Relaxed crystal structures

K2As3 (Fmmm), relaxed in r2SCAN+rVV10:
{"group": "Fmmm", "cell": {"a": 8.607, "b": 9.776, "c": 14.643}, "sites": [["K", "8f", 0.25, 0.25, 0.25], ["K", "8h", 0, 0.2455, 0], ["As", "8i", 0, 0, 0.3365], ["As", "16n", 0.2409, 0, 0.4184]]}

KZnAlAs2 (P3m1), relaxed in r2SCAN+rVV10:
{"group": "P3m1", "cell": {"a": 4.111, "c": 8.005}, "sites": [["K", "1a", 0, 0, 0], ["As", "1b", "1/3", "2/3", 0.2845], ["As", "1c", "2/3", "1/3", 0.7042], ["Al", "1b", "1/3", "2/3", 0.5951], ["Zn", "1c", "2/3", "1/3", 0.3566]]}

KLiMgAs2 (I-4m2), relaxed in r2SCAN+rVV10:
{"group": "I-4m2", "cell": {"a": 4.588, "c": 10.498}, "sites": [["K", "2a", 0, 0, 0], ["Li", "2c", 0, 0.5, 0.25], ["Mg", "2d", 0, 0.5, 0.75], ["As", "4e", 0, 0, 0.3804]]}

KZnAs (P213), relaxed in r2SCAN+rVV10:
{"group": "P2_13", "cell": {"a": 6.748}, "sites": [["K", "4a", 0.1407, 0.1407, 0.1407], ["As", "4a", 0.431, 0.431, 0.431], ["Zn", "4a", 0.8574, 0.8574, 0.8574]]}

KZnAs (I41md), relaxed in r2SCAN+rVV10:
{"group": "I4_1md", "cell": {"a": 4.466, "c": 14.674}, "sites": [["K", "4a", 0, 0, 0], ["Zn", "4a", 0, 0, 0.5843], ["As", "4a", 0, 0, 0.4159]]}

KBeAs (P63/mmc), relaxed in r2SCAN+rVV10:
{"group": "P6_3/mmc", "cell": {"a": 3.869, "c": 10.342}, "sites": [["K", "2a", 0, 0, 0], ["Be", "2c", "1/3", "2/3", 0.25], ["As", "2d", "1/3", "2/3", 0.75]]}

K3Be2ZnAs3 (P-62m), relaxed in r2SCAN+rVV10:
{"group": "P-62m", "cell": {"a": 6.871, "c": 5.173}, "sites": [["K", "3f", 0.6684, 0, 0], ["Zn", "1b", 0, 0, 0.5], ["Be", "2d", "1/3", "2/3", 0.5], ["As", "3g", 0.3522, 0, 0.5]]}

K2LiGaAs2 (Pmmn), relaxed in r2SCAN+rVV10:
{"group": "Pmmn", "origin": 2, "cell": {"a": 4.214, "b": 9.987, "c": 7.509}, "sites": [["K", "4e", 0.25, 0.0035, 0.7412], ["Ga", "2a", 0.25, 0.25, 0.0982], ["As", "2a", 0.25, 0.25, 0.409], ["Li", "2b", 0.25, 0.75, 0.4284], ["As", "2b", 0.25, 0.75, 0.081]]}

K2BeZnAs2 (Pmmn), relaxed in r2SCAN+rVV10:
{"group": "Pmmn", "origin": 2, "cell": {"a": 4.03, "b": 10.24, "c": 6.991}, "sites": [["K", "4e", 0.25, -0.0027, 0.7487], ["Zn", "2a", 0.25, 0.25, 0.0846], ["As", "2a", 0.25, 0.25, 0.4316], ["Be", "2b", 0.25, 0.75, 0.4174], ["As", "2b", 0.25, 0.75, 0.1005]]}
